Relaxed surfaces of Cu2Mn9Al5 (P4mm)

Miller indices refer to the conventional cell with roughly a = 3.9 Å, c = 14.2 Å. A slab's termination, or an adsorbate's site, needn't be the most stable one. Unless it was free, the lattice is the bulk crystal's, which may come from another functional.

A (001) slab (5 Al, 2 Cu and 9 Mn atoms, net moment 4.7 μB), relaxed in r2SCAN with the first 8 atoms held:
16
Lattice="3.8722 0 0 0 3.8722 0 0 0 26.8077" pbc="T T F"
Al 0 0 10.808
Mn 1.936 1.936 10.805
Mn 1.936 0 12.601
Mn 0 1.936 12.601
Mn 0 0 14.396
Al 1.936 1.936 14.392
Mn 1.936 0 16.207
Mn 0 1.936 16.207
Mn 0 0 7.258
Al 1.936 1.936 7.304
Mn 1.936 0 9.034
Mn 0 1.936 9.034
Al 0 0 17.955
Al 1.936 1.936 17.954
Cu 1.936 0 19.56
Cu 0 1.936 19.56

A (114) slab (25 Al, 10 Cu and 45 Mn atoms, net moment 42.8 μB), relaxed in r2SCAN with the first 16 atoms held:
80
Lattice="5.4762 0 0 0 17.9441 0 0 0 23.0729" pbc="T T F"
Cu 1.369 10.424 11.533
Cu 4.107 10.424 11.533
Mn 0 12.643 11.514
Al 2.738 12.595 11.478
Mn 1.369 14.898 11.524
Mn 4.107 14.898 11.524
Mn 0 17.17 11.546
Al 2.738 17.172 11.548
Mn 1.369 1.484 11.558
Mn 4.107 1.484 11.558
Mn 0 3.741 11.569
Al 2.738 3.738 11.566
Mn 1.369 6.011 11.59
Mn 4.107 6.011 11.59
Al 0 8.239 11.578
Al 2.738 8.261 11.595
Mn 1.378 0.311 7.098
Mn 4.098 0.311 7.098
Al 2.738 2.592 7.103
Mn 1.374 4.878 7.128
Mn 4.102 4.878 7.128
Al 0 11.758 7.107
Al 2.738 15.945 7.052
Mn 0 16.008 7.105
Mn 0 2.624 7.206
Al 2.738 7.146 7.155
Mn 0 7.184 7.228
Mn 1.36 9.456 7.151
Mn 4.116 9.456 7.151
Al 2.738 11.756 7.195
Cu 1.368 13.83 7.206
Cu 4.108 13.83 7.206
Mn 2.738 0.926 9.345
Al 0 14.274 9.307
Mn 2.738 14.332 9.324
Al 0 0.901 9.37
Mn 1.381 3.161 9.392
Mn 4.095 3.161 9.392
Al 0 5.431 9.388
Mn 2.738 5.468 9.372
Mn 1.372 7.722 9.43
Mn 4.104 7.722 9.43
Al 0 9.989 9.391
Al 2.738 9.975 9.389
Cu 1.365 12.115 9.371
Cu 4.111 12.115 9.371
Mn 1.375 16.564 9.354
Mn 4.101 16.564 9.354
Al 0 2.048 13.724
Mn 1.363 4.33 13.741
Mn 4.113 4.33 13.741
Cu 1.368 8.705 13.702
Cu 4.108 8.705 13.702
Al 0 10.853 13.668
Mn 2.738 10.909 13.71
Mn 1.372 13.186 13.692
Mn 4.104 13.186 13.692
Mn 2.738 15.442 13.749
Al 0 15.49 13.733
Mn 1.383 17.742 13.725
Mn 4.093 17.742 13.725
Mn 2.738 2.034 13.772
Al 2.738 6.538 13.769
Al 0 6.557 13.798
Mn 0 0.349 15.895
Cu 1.384 6.976 15.878
Cu 4.092 6.976 15.878
Mn 0 9.145 15.939
Al 2.738 9.086 15.886
Mn 0 13.73 15.915
Al 2.738 0.398 16.017
Mn 1.359 2.651 15.959
Mn 4.117 2.651 15.959
Al 2.738 4.874 16.023
Mn 1.374 11.431 15.98
Mn 4.102 11.431 15.98
Al 2.738 13.761 16.003
Mn 1.372 16.042 15.996
Mn 4.104 16.042 15.996
Al 0 4.876 16.085

A (113) slab (25 Al, 10 Cu and 45 Mn atoms, net moment 40.5 μB), relaxed in r2SCAN with the first 28 atoms held:
80
Lattice="5.4762 0 0 2.7381 16.4168 0 0 0 25.8461" pbc="T T F"
Al 2.738 9.487 11.023
Al 5.476 9.462 11.009
Mn 1.369 7.255 11.315
Mn 4.107 7.255 11.315
Al 2.738 4.999 11.592
Mn 5.476 5.003 11.594
Mn 1.369 2.764 11.881
Mn 4.107 2.764 11.881
Al 2.738 0.526 12.169
Mn 5.476 0.524 12.168
Mn 4.107 14.685 12.446
Mn 6.845 14.685 12.446
Mn 2.738 12.449 12.735
Al 5.476 12.397 12.705
Cu 4.107 10.252 13.046
Cu 6.845 10.252 13.046
Al 2.738 8.092 13.379
Al 5.476 8.117 13.394
Mn 1.369 5.885 13.685
Mn 4.107 5.885 13.685
Mn 2.738 3.633 13.965
Al 5.476 3.629 13.962
Mn 1.369 1.394 14.252
Mn 4.107 1.394 14.252
Al 2.738 15.573 14.54
Mn 5.476 15.57 14.539
Mn 4.107 13.315 14.817
Mn 6.845 13.315 14.817
Mn 1.37 5.675 7.14
Mn 4.106 5.675 7.14
Al 2.738 3.338 7.343
Mn 5.476 3.387 7.412
Mn 1.377 1.026 7.592
Mn 4.099 1.026 7.592
Al 5.476 15.112 7.878
Mn 2.738 15.179 7.914
Cu 4.11 13.009 8.316
Cu 6.843 13.009 8.316
Al 2.738 10.926 8.514
Al 5.476 10.926 8.584
Mn 4.094 8.604 8.797
Mn 6.858 8.604 8.797
Mn 2.738 6.405 9.235
Al 5.476 6.371 9.26
Mn 1.379 4.127 9.546
Mn 4.097 4.127 9.546
Mn 2.738 1.917 9.752
Al 5.476 1.895 9.778
Mn 4.112 16.043 10.063
Mn 6.84 16.043 10.063
Al 2.738 13.751 10.328
Mn 5.476 13.815 10.344
Cu 4.108 11.607 10.694
Cu 6.844 11.607 10.694
Al 2.738 10.976 15.111
Mn 5.476 11.037 15.145
Cu 4.107 8.84 15.42
Cu 6.846 8.84 15.42
Al 2.738 6.716 15.811
Al 5.476 6.69 15.781
Mn 1.379 4.493 16.041
Mn 4.098 4.493 16.041
Al 2.738 2.227 16.31
Mn 5.476 2.248 16.326
Mn 1.365 0.006 16.567
Mn 4.111 0.006 16.567
Mn 2.738 14.245 17.01
Al 5.476 14.274 17.064
Mn 4.111 11.9 17.325
Mn 6.841 11.9 17.325
Al 5.476 9.519 17.532
Mn 2.738 9.584 17.58
Cu 1.35 7.4 17.816
Cu 4.127 7.4 17.816
Al 5.476 5.299 18.232
Al 2.738 5.315 18.278
Mn 1.373 3.065 18.467
Mn 4.103 3.065 18.467
Mn 2.738 0.684 18.619
Al 5.476 0.785 18.585
